Relaxed structures: Fm-3m Ir(111) on R-3m KNdTe2(0001)

6 cells of Ir(111) on 2 of KNdTe2(0001), with [1-21] along [11-20]; the film is strained by −2.1% and −2.1% in the plane and +1.2% along its normal. The learned potential PET-MAD placed the film on the substrate, for up to three pairs of terminations. DFT then relaxed up to 6 Å on each side of the interface, with the rest of the substrate held and the rest of the film rigid, and the same atoms of each slab alone.

The interface (Ir36K6Nd6Te12), relaxed in r2SCAN+rVV10:
60
Lattice="-2.2978 3.9799 0 -6.8934 -3.9799 0 0 0 51.2" pbc="T T F"
K -4.619 -0.016 6.638
Te -6.917 -1.343 8.589
Te -4.573 2.665 8.566
Nd -6.913 1.313 10.402
Nd -2.281 1.332 10.398
Te -4.596 0 12.213
Te 0 0 12.213
K -6.893 -1.327 14.499
K -2.298 -1.327 14.499
Te -4.596 -2.653 16.785
Te -2.298 1.327 16.785
Nd -4.596 0 18.556
Nd 0 0 18.556
Te -6.893 -1.327 20.328
Te -2.298 -1.327 20.328
K -4.596 -2.653 22.614
K -2.298 1.327 22.614
Te -4.596 0 24.9
Te 0 0 24.9
Nd -6.909 -1.336 26.675
Nd -2.284 -1.317 26.699
Te -4.629 -2.673 28.395
Te -2.269 1.346 28.433
K -4.606 -0.01 30.442
Ir -5.975 -2.923 33.489
Ir -3.676 -1.603 33.495
Ir -5.984 -0.272 33.509
Ir -1.383 -0.271 33.489
Ir -3.673 1.062 33.508
Ir -1.38 2.381 33.489
Ir -6.736 -1.609 35.692
Ir -4.438 -0.281 35.697
Ir -6.738 1.047 35.698
Ir -2.139 1.045 35.692
Ir -4.439 2.375 35.697
Ir -2.141 3.699 35.685
Ir -5.206 -1.608 37.926
Ir -7.503 -0.282 37.923
Ir -2.906 -0.28 37.926
Ir -5.205 1.046 37.924
Ir -0.608 1.044 37.924
Ir -2.905 2.372 37.923
Ir -5.975 -2.927 40.159
Ir -3.677 -1.601 40.159
Ir -5.975 -0.274 40.159
Ir -1.379 -0.274 40.159
Ir -3.677 1.052 40.159
Ir -1.379 2.379 40.159
Ir -6.738 -1.603 42.38
Ir -4.44 -0.276 42.38
Ir -6.738 1.051 42.38
Ir -2.143 1.051 42.38
Ir -4.44 2.377 42.38
Ir -2.143 3.704 42.38
Ir -5.209 -1.604 44.576
Ir -7.506 -0.277 44.576
Ir -2.911 -0.277 44.576
Ir -5.209 1.049 44.576
Ir -0.613 1.049 44.576
Ir -2.911 2.376 44.576

The strained slab of Fm-3m Ir(111) alone (Ir36), relaxed in r2SCAN+rVV10:
36
Lattice="-2.2978 3.9799 0 -6.8934 -3.9799 0 0 0 25.6" pbc="T T F"
Ir -5.978 -2.922 7.266
Ir -3.68 -1.595 7.267
Ir -5.978 -0.269 7.266
Ir -1.383 -0.269 7.266
Ir -3.68 1.058 7.267
Ir -1.382 2.385 7.266
Ir -6.737 -1.608 9.462
Ir -4.439 -0.281 9.462
Ir -6.737 1.045 9.462
Ir -2.142 1.046 9.462
Ir -4.439 2.372 9.462
Ir -2.142 3.699 9.462
Ir -5.205 -1.608 11.694
Ir -7.503 -0.282 11.694
Ir -2.908 -0.281 11.694
Ir -5.205 1.045 11.694
Ir -0.61 1.045 11.694
Ir -2.908 2.372 11.694
Ir -5.978 -2.924 13.927
Ir -3.68 -1.598 13.927
Ir -5.978 -0.271 13.927
Ir -1.382 -0.271 13.927
Ir -3.68 1.056 13.927
Ir -1.382 2.382 13.927
Ir -6.741 -1.6 16.148
Ir -4.444 -0.273 16.148
Ir -6.741 1.054 16.148
Ir -2.146 1.054 16.148
Ir -4.444 2.38 16.148
Ir -2.146 3.707 16.148
Ir -5.212 -1.601 18.344
Ir -7.509 -0.274 18.344
Ir -2.914 -0.274 18.344
Ir -5.212 1.052 18.344
Ir -0.616 1.052 18.344
Ir -2.914 2.379 18.344
